Relaxed structures: amorphous Zr34Si26Hf23Ba17 oxynitride with 29% N

A learned potential made each cell by melting and quenching, and DFT then relaxed it at 0 K.

A cell of the glass, with its volume free (Ba7Hf9N18O44Si10Zr13), relaxed in r2SCAN+rVV10:
101
Lattice="11.2418 0 0 0 11.2418 0 0 0 11.2418" pbc="T T T"
Hf 0.048 10.411 0.395
Zr 5.276 8.313 0.578
O 6.326 10.203 0.58
N 1.369 0.647 0.679
N 9.251 9.573 0.818
Si 4.942 11.083 1.019
O 2.023 5.926 1.111
N 1.224 8.867 1.154
O 4.362 4.091 1.29
Si 5.653 5.211 1.258
Ba 8.752 3.955 1.385
Hf 2.301 3.96 1.536
O 8.173 6.807 1.549
Hf 0.412 6.949 1.464
N 4.033 9.755 1.611
N 0.405 3.124 1.814
N 4.961 6.652 1.836
N 5.633 1.063 1.982
Si 2.475 9.364 2.229
O 6.478 4.283 2.346
Si 9.365 10.05 2.482
O 10.616 11.128 2.502
Hf 1.355 1.167 2.67
N 3.059 2.344 2.848
O 10.555 6.01 2.94
Hf 5.109 2.938 2.996
N 7.959 10.793 3.182
Si 6.567 0.608 3.308
O 2.558 8.047 3.303
O 2.074 10.582 3.265
Zr 3.645 6.326 3.435
O 9.684 8.77 3.426
O 2.09 4.851 3.552
Zr 8.536 6.956 3.614
Hf 11.132 4.206 3.867
O 9.386 3.421 4.042
O 6.697 2.029 4.08
O 7.042 5.801 4.351
N 6.97 8.252 4.444
O 5.821 10.77 4.362
O 0.821 2.329 4.453
O 4.455 4.21 4.503
Si 7.227 9.861 4.514
Zr 2.699 3.108 4.928
Ba 9.86 0.983 5.217
N 4.511 6.924 5.171
Si 6.237 6.926 5.284
O 9.349 6.914 5.429
Ba 0.307 8.248 5.379
Ba 3.602 9.86 5.415
O 4.032 1.682 5.715
O 0.16 4.935 5.673
O 7.97 10.468 5.821
Ba 7.506 3.813 6.014
O 1.085 10.913 6.082
N 2.364 4.137 6.726
O 2.056 6.668 6.741
Zr 4.009 5.56 6.798
N 6.581 6.488 6.914
Si 0.947 5.432 7.043
Si 4.331 1.874 7.307
Hf 8.789 7.285 7.308
O 7.983 1.501 7.439
O 10.034 8.992 7.479
O 10.752 6.449 7.582
Zr 7.067 10.789 7.595
O 4.712 3.446 7.69
N 5.213 9.642 7.726
O 10.285 0.356 7.835
O 7.529 8.741 7.819
Zr 1.183 0.146 7.929
O 5.468 0.938 8.048
O 9.223 3.854 8.081
N 2.968 1.278 8.171
O 2.35 9.834 8.419
O 4.231 6.407 8.53
Zr 5.834 7.815 8.553
Si 9.899 10.165 8.573
Zr 2.088 3.271 8.701
N 0.975 4.958 8.748
Zr 9.227 2.058 8.936
O 0.474 2.05 8.97
Zr 4.056 10.635 9.07
O 8.658 6.616 9.236
Zr 10.25 5.249 9.342
N 8.406 10.548 9.296
Ba 1.926 7.496 9.498
O 11.176 9.991 9.61
O 4.271 8.694 10.128
Ba 5.418 2.927 10.208
O 7.703 1.863 10.42
O 10.058 3.53 10.495
O 6.767 7.949 10.467
O 4.464 0.453 10.83
O 2.208 3.293 10.79
O 10.014 0.878 11.02
Hf 0.357 2.261 11.15
O 6.404 5.104 11.105
N 10.575 6.637 11.068
Hf 8.709 7.633 11.123
Zr 8.077 11.224 11.114

A cell of the glass, with its volume free (Ba6Hf9N18O43Si10Zr13), relaxed in r2SCAN+rVV10:
99
Lattice="11.1947 0 0 0 11.1947 0 0 0 11.1947" pbc="T T T"
N 0.977 3.352 0.072
O 10.027 5.015 0.102
N 8.62 10.289 0.145
O 10.548 8.131 0.175
Zr 9.962 3.03 0.346
N 3.638 4.963 0.45
O 4.484 10.556 0.635
N 5.016 7.67 0.659
Zr 6.562 9.546 0.724
N 7.341 3.659 0.785
O 7.903 7.946 0.851
N 6.636 0.582 1.01
O 1.411 9.609 1.015
Hf 2.656 3.11 1.234
Si 4.219 6.272 1.374
Hf 3.269 9.057 1.413
O 2.491 1.081 1.547
O 4.783 2.558 1.478
Zr 0.645 0.227 1.62
Ba 0.355 6.309 1.922
Hf 8.466 0.379 2.087
O 9.884 1.938 2.138
O 2.999 7.143 2.143
O 10.19 10.322 2.21
Zr 4.909 0.526 2.395
Zr 6.278 3.951 2.489
O 5.221 5.714 2.524
N 6.734 9.992 2.77
N 1.7 3.548 2.987
O 3.813 10.023 3.09
O 10.226 4.56 3.301
N 6.492 1.978 3.594
O 0.504 0.677 3.746
O 7.511 4.798 3.822
Hf 11.17 2.722 3.895
O 0.543 8.324 3.881
N 8.782 0.101 4.133
O 3.965 1.515 4.124
Ba 5.062 7.885 4.237
Hf 10.505 9.914 4.198
Si 7.601 9.983 4.242
Si 9.01 4.658 4.371
O 4.827 3.909 4.541
N 8.72 8.704 4.462
Si 5.239 2.339 4.694
Zr 2.697 3.946 4.699
O 2.746 5.91 4.882
O 9.149 3.119 5.011
Zr 7.81 1.47 5.259
O 9.168 5.987 5.316
Zr 1.637 7.496 5.364
O 6.675 10.571 5.447
N 0.893 3.357 5.6
Si 8.481 7.469 5.595
Ba 2.718 11.092 5.579
O 3.113 8.606 5.821
O 6.921 7.386 6.014
O 0.17 10.125 6.046
O 5.808 2.122 6.22
O 3.133 2.682 6.621
Ba 5.917 5.162 6.696
O 0.495 6.852 6.821
O 9.276 8.019 6.926
O 8.469 1.208 7.075
Si 1.5 2.899 7.127
N 0.889 1.413 7.688
Si 10.492 7.375 7.775
O 4.345 0.022 7.927
Ba 7.261 9.824 7.89
Hf 0.104 10.764 7.914
Hf 4.553 2.097 8.124
O 7.697 4.212 8.1
Zr 8.372 2.505 8.547
O -0.001 8.671 8.535
N 1.612 3.852 8.572
O 4.614 4.043 8.623
O 10.012 6.115 8.65
O 9.564 11.037 8.887
O 6.384 1.847 9.065
O 4.635 6.692 9.239
O 1.594 10.648 9.331
O 10.139 3.144 9.387
Hf 0.102 4.947 9.633
O 8.536 8.25 9.57
Hf 1.352 1.893 9.746
Zr 3.223 5.156 9.652
Zr 3.668 10.741 9.728
O 5.599 9.263 9.806
N 3.424 1.674 9.926
N 1.484 6.42 10.066
Ba 7.634 5.892 10.238
Si 4.607 7.995 10.21
Zr 1.082 8.417 10.257
N 3.118 8.762 10.359
Si 9.473 0.26 10.451
O 8.508 1.63 10.59
N 10.97 0.86 10.995
Zr 6.228 2.18 11.125
Si 9.035 8.612 11.055

A cell of the glass, with its volume free (Ba7Hf9N18O44Si10Zr13), relaxed in r2SCAN+rVV10:
101
Lattice="11.1343 0 0 0 11.1343 0 0 0 11.1343" pbc="T T T"
N 6.792 3.088 0.002
O 7.091 8.234 0.256
Zr 8.721 2.982 0.489
O 9.715 7.858 0.58
O 11.027 1.88 0.695
O 1.725 4.254 0.66
O 1.925 10.089 0.782
O 2.443 7.571 1.137
O 10.232 10.581 1.055
Ba 6.835 11.008 1.224
Zr 5.656 4.359 1.293
Zr 0.45 8.651 1.356
O 5.033 6.41 1.517
O 5.162 2.008 1.563
O 10.113 4.222 1.711
O 7.455 5.298 1.719
Zr 6.829 7.322 2.043
Hf 0.606 3.026 2.136
O 0.39 6.594 2.079
Zr 2.592 5.867 2.168
O 8.571 1.788 2.414
O 4.242 4.282 2.815
O 5.869 8.883 2.921
O 2.491 2.281 2.952
Zr 9.747 5.917 3.038
Hf 9.954 11.045 3.049
N 0.129 9.381 3.231
O 8.132 10.332 3.325
Hf 4.603 2.349 3.396
O 8.27 7.219 3.417
Ba 3.195 9.193 3.427
O 1.143 4.499 3.636
N 11.057 1.798 3.762
O 4.884 0.221 3.932
N 2.994 6.555 3.96
Zr 8.354 2.724 4.243
N 6.331 3.017 4.44
O 9.021 4.607 4.358
Zr 6.523 9.967 4.679
Zr 1.842 2.763 4.834
O 10.74 6.809 4.769
Ba 5.385 5.618 4.938
Zr 1.526 6.051 5.161
Zr 11.047 8.893 5.313
N 10.102 10.911 5.319
O 7.708 0.952 5.436
Si 10.777 1.337 5.408
Si 4.206 0.418 5.482
N 3.766 2.114 5.519
O 5.344 8.501 5.604
N 2.887 10.569 5.689
O 1.69 8.062 5.775
O 9.738 2.44 5.976
O 7.897 9.568 6.06
N 1.025 1.513 6.34
N 2.084 4.274 6.329
Si 8.654 10.991 6.273
N 5.53 0.163 6.483
Hf 6.233 2.318 6.551
Si 1.929 0.179 6.836
Ba 8.982 6.201 6.77
O 5.019 4.072 6.93
O 6.464 6.714 7.119
O 10.137 8.444 7.054
Si 5.43 7.948 7.159
O 0.947 10.059 7.262
Hf 3.52 2.943 7.511
N 7.761 3.275 7.468
O 3.923 7.365 7.631
Si 1.216 4.669 7.73
O 1.216 6.287 7.715
Zr 2.089 8.232 7.808
N 9.001 0.332 7.864
O 10.844 4.179 7.889
O 2.851 0.831 8.071
Zr 9.414 2.607 8.214
O 5.732 9.041 8.323
Hf 4.91 10.899 8.444
N 5.097 2.036 8.468
Hf 10.56 9.628 8.675
O 2.154 4.042 9.02
O 3.102 9.65 8.997
Ba 6.623 4.95 9.071
Si 8.227 0.001 9.365
O 0.719 8.293 9.414
O 6.639 0.186 9.547
O 8.584 6.849 9.569
N 0.327 0.109 9.737
N 8.807 9.6 9.799
O 9.27 3.871 9.916
Hf 2.314 11.124 10.308
N 8.94 1.167 10.435
Ba 10.859 5.8 10.441
Hf 5.079 2.071 10.509
O 4.424 0.062 10.579
O 2.768 2.053 10.641
Si 2.725 3.683 10.623
Ba 4.381 8.062 10.646
Si 8.539 8.123 10.558
N 4.317 4.176 10.743
Si 10.46 0.574 10.989

A cell of the glass, with its volume free (Ba6Hf9N18O45Si10Zr14), relaxed in r2SCAN+rVV10:
102
Lattice="11.113 0 0 0 11.113 0 0 0 11.113" pbc="T T T"
O 1.687 5.029 0.095
N 6.289 7.359 0.053
N 8.044 5.048 0.24
Si 9.162 0.885 0.32
Zr 0.268 3.427 0.286
N 9.404 2.583 0.542
Hf 0.619 6.902 0.489
O 6.366 2.686 0.554
O 10.47 0.085 0.828
Zr 5.78 0.627 0.761
O 9.547 7.193 0.921
O 4.913 9.809 1.123
N 7.771 0.459 1.181
O 10.674 5.189 1.254
Hf 6.063 5.563 1.277
Si 9.065 5.611 1.576
O 0.946 2.166 1.697
O 4.069 0.97 1.922
Hf 7.978 2.726 2.108
O 4.383 6.077 2.347
N 1.298 7.277 2.343
Ba 8.094 9.038 2.306
O 7.699 6.46 2.368
Zr 11.066 0.611 2.84
Ba 2.676 3.908 2.799
O 1.919 10.032 2.818
N 6.363 4.205 2.859
O 8.976 4.458 2.874
O 6.408 1.651 3.16
Zr 4.019 10.53 3.185
O 9.396 1.726 3.252
Si 2.027 8.456 3.38
Si 0.379 6.675 3.694
N 3.703 8.296 3.744
O 9.905 7.163 3.811
O 9.981 10.196 3.771
Si 5.882 2.998 3.927
Si 4.307 6.679 3.894
O 5.934 10.032 3.928
O 0.702 5.15 4.011
Zr 7.535 5.543 4.234
O 0.907 1.311 4.408
O 4.424 3.067 4.576
N 5.891 6.803 4.562
N 1.033 7.965 4.714
O 3.473 5.665 4.937
O 3.575 0.119 4.99
Ba 7.878 0.368 4.967
Ba 10.43 3.382 4.998
O 7.066 3.192 5.112
Hf 10.301 8.773 5.153
O 7.964 8.591 5.357
Zr 5.746 8.662 5.368
O 8.733 5.426 5.8
Zr 2.027 0.704 6.031
O 0.587 10.168 6.225
O 2.104 2.788 6.342
Zr 3.758 4.079 6.39
O 4.056 8.58 6.655
O 10.116 7.558 6.839
O 5.692 4.873 6.951
O 0.297 4.837 7.053
Ba 1.755 7.228 7.088
N 9.17 10.356 7.137
Hf 6.837 3.034 7.16
O 4.725 2.464 7.29
Hf 8.308 8.298 7.38
O 6.752 0.965 7.472
O 0.167 1.253 7.458
Si 10.776 10.802 7.459
Zr 9.594 5.37 7.623
N 6.381 9.111 7.621
N 8.728 3.466 7.712
O 2.911 0.472 7.909
Zr 1.087 3.288 8.129
Si 4.808 8.586 8.099
N 2.763 4.634 8.197
Hf 4.746 0.837 8.44
N 7.861 6.48 8.508
Hf 6.021 5.617 8.76
O 0.221 9.952 8.786
Hf 7.798 10.815 8.77
N 4.527 7.079 8.905
N 6.514 3.544 9.186
O 4.2 9.637 9.251
O 10.865 7.16 9.442
O 10.443 4.215 9.542
N 8.859 9.026 9.578
Si 10.587 8.79 9.717
O 8.922 1.016 9.767
O 6.153 0.048 9.901
Zr 8.563 3.423 9.887
Zr 3.144 5.597 9.95
O 1.289 2.44 9.951
O 4.426 1.936 10.169
Si 5.435 3.219 10.426
Zr 8.173 7.175 10.455
Ba 1.842 0.062 10.78
N 4.842 4.773 10.76
O 2.693 7.437 10.928
Zr 4.498 8.368 10.907
O 0.316 8.907 11.1

A cell of the glass, with its volume free (Ba7Hf9N18O44Si10Zr13), relaxed in r2SCAN+rVV10:
101
Lattice="11.3148 0 0 0 11.3148 0 0 0 11.3148" pbc="T T T"
O 1.594 11.262 0.087
Si 7.913 0.51 0.232
Zr 2.376 6.823 0.202
O 3.475 8.628 0.507
O 6.369 0.688 0.672
O 7.477 5.739 0.803
O 5.042 6.731 1.312
O 8.811 0.382 1.575
O 7.874 3.114 1.624
Zr 10.415 7.933 1.584
Si 4.482 8.252 1.728
Ba 0.934 3.801 1.775
O 2.193 6.238 2.046
O 5.89 8.952 2.165
N 10.697 9.865 2.215
Hf 6.82 6.931 2.448
Ba 2.074 11.182 2.602
Si 9.987 0.066 2.704
O 8.674 7.587 2.766
N 10.944 1.405 3.031
O 2.99 2.765 3.021
Si 8.081 3.712 3.085
O 3.585 8.347 3.108
Ba 6.583 0.094 3.283
N 11.086 7.153 3.435
N 7.27 5.143 3.477
N 9.708 4.024 3.587
Zr 1.92 7.162 3.92
O 7.445 2.558 4.093
O 9.21 10.812 4.11
Si 10.635 2.646 4.173
Zr 10.528 9.086 4.306
O 4.293 10.894 4.259
Hf 9.325 6.023 4.416
N 5.913 7.107 4.42
O 1.165 9.156 4.491
Hf 3.078 3.472 4.743
Si 6.299 5.473 4.907
N 0.715 3.239 4.975
Zr 4.798 8.841 4.99
N 2.012 5.458 5.075
O 6.895 9.573 5.299
O 1.958 0.176 5.41
O 9.647 2.002 5.398
N 5.034 4.431 5.444
O 9.232 7.994 5.526
Si 3.594 0.289 5.591
Si 8.039 2.267 5.582
O 3.015 8.112 5.583
O 7.301 0.846 5.917
N 3.964 1.89 5.918
Si 0.666 4.721 5.921
N 7.643 5.777 5.975
N 10.518 5.641 6.111
Zr 8.566 10.614 6.312
Hf 7.207 7.804 6.413
O 10.732 9.849 6.357
Zr 1.747 9.644 6.514
O 3.846 10.344 6.645
N 7.621 3.242 6.874
O 5.316 7.97 6.928
Ba 0.389 1.552 7.045
Zr 5.373 2.971 6.96
Ba 3.396 6.192 7.225
Zr 10.573 7.54 7.278
O 1.203 7.914 7.429
O 1.123 4.302 7.478
O 7.759 9.512 7.729
Hf 8.647 5.087 7.763
O 9.222 0.539 7.885
O 8.465 7.166 7.995
O 4.077 3.812 8.213
O 1.658 10.84 8.358
Hf 8.203 2.083 8.531
O 9.803 3.361 8.466
O 6.195 1.88 8.739
N 10.662 6.088 8.957
O 10.373 8.659 9.108
Ba 4.368 9.165 9.124
Zr 0.15 4.19 9.436
O 1.013 2.25 9.482
N 7.553 4.834 9.476
Zr 8.045 8.643 9.613
O 4.317 0.232 9.796
Hf 2.385 0.769 9.892
N 6.359 7.856 10.022
Zr 3.576 4.134 10.102
O 3.91 6.229 10.095
Si 10.637 7.334 10.102
Ba 10.772 10.903 10.194
Zr 5.351 1.796 10.605
O 8.306 1.861 10.639
O 8.167 10.525 10.617
Hf 6.041 5.957 10.669
O 1.71 4.905 10.756
O 3.34 2.278 10.939
N 5.394 3.893 10.891
O 9.272 7.567 11.067
Hf 8.351 4.088 11.242
O 10.314 4.16 11.192
N 0.514 7.608 11.272

A cell of the glass, with its volume free (Ba7Hf9N18O44Si10Zr13), relaxed in r2SCAN+rVV10:
101
Lattice="11.2586 0 0 0 11.2586 0 0 0 11.2586" pbc="T T T"
O 9.865 4.732 0.047
N 9.488 7.416 0.39
O 8.933 10.412 0.629
O 2.615 4.35 0.702
O 10.139 2.061 0.821
Zr 8.614 3.272 0.792
O 2.536 9.901 0.817
O 7.39 5.103 0.899
Si 2.498 2.775 0.977
O 5.157 10.321 1.033
Si 3.973 9.207 1.072
Si 0.382 1.607 1.157
O 3.939 1.985 1.192
O 6.711 2.239 1.296
N 0.335 11.184 1.356
Ba 7.121 8.551 1.629
O 0.785 7.289 1.687
Si 10.39 7.533 1.831
Si 10.022 10.661 1.845
N 1.368 2.464 2.254
O 5.621 6.569 2.39
O 3.587 8.485 2.475
N 10.402 9.127 2.489
Zr 1.355 9.246 2.51
O 4.829 4.059 2.716
Zr 6.588 5 2.852
O 9.392 0.352 3.032
Hf 5.379 2.113 2.966
O 8.793 3.59 2.969
O 9.766 6.58 3.031
Ba 2.98 5.898 3.29
O 6.665 0.549 3.604
O 2.231 10.665 3.672
Zr 1.99 1.561 4.023
O 4.031 1.272 4.124
O 6.995 8.556 4.145
Zr 8.218 1.525 4.21
Zr 9.619 4.964 4.224
Ba 4.87 10.032 4.393
N 6.56 3.044 4.485
N 1.217 8.256 4.487
O 0.161 4.503 4.673
N 7.36 5.845 4.696
Ba 9.468 8.885 4.998
O 2.507 3.119 5.202
Si 6.661 7.339 5.162
N 0.672 0.728 5.309
O 5.037 7.353 5.511
Hf 1.58 10.116 5.568
Si 1.241 7.274 5.867
O 8.729 0.769 6.045
O 8.958 4.003 5.975
Hf 6.867 4.247 6.025
N 2.299 5.947 6.029
Hf 1.262 4.122 6.369
O 10.912 6.777 6.381
O 3.283 10.728 6.506
O 7.439 7.768 6.564
N 11.112 9.866 6.709
Ba 4.35 2.163 6.773
O 5.062 4.875 6.789
Hf 10.656 0.581 6.886
O 11.113 2.658 6.977
O 1.937 8.265 7.019
Zr 4.003 6.509 7.106
N 6.085 10.744 7.635
N 7.153 2.944 7.726
Hf 9.412 3.564 7.909
Si 10.528 6.224 7.941
O 2.341 3.142 7.963
N 0.038 4.753 8.241
Zr 6.973 8.816 8.189
Hf 4.16 10.355 8.239
Hf 7.743 0.592 8.252
O 8.979 5.764 8.318
N 4.838 8.334 8.398
Hf 0.69 9.233 8.417
N 0.933 0.345 8.635
O 9.647 1.662 8.593
N 8.673 10.039 8.553
Zr 0.871 2.331 8.94
O 10.839 7.535 8.882
Si 6.697 3.651 9.209
O 3.19 6.5 9.209
O 6.518 5.275 9.378
N 2.565 9.324 9.415
Si 3.643 8.031 9.586
O 3.935 0.387 9.837
O 5.431 2.942 9.969
O 8.177 3.547 9.986
O 7.583 7.92 9.976
O 7.062 0.727 10.104
O 0.044 9.679 10.338
Zr 9.352 9.174 10.354
Zr 8.386 5.923 10.472
Zr 1.651 10.992 10.599
Ba 0.867 5.836 10.77
Zr 5.436 1.139 11.048
N 1.478 1.945 11.022
Ba 4.796 5.333 11.247
O 4.225 8.037 11.164
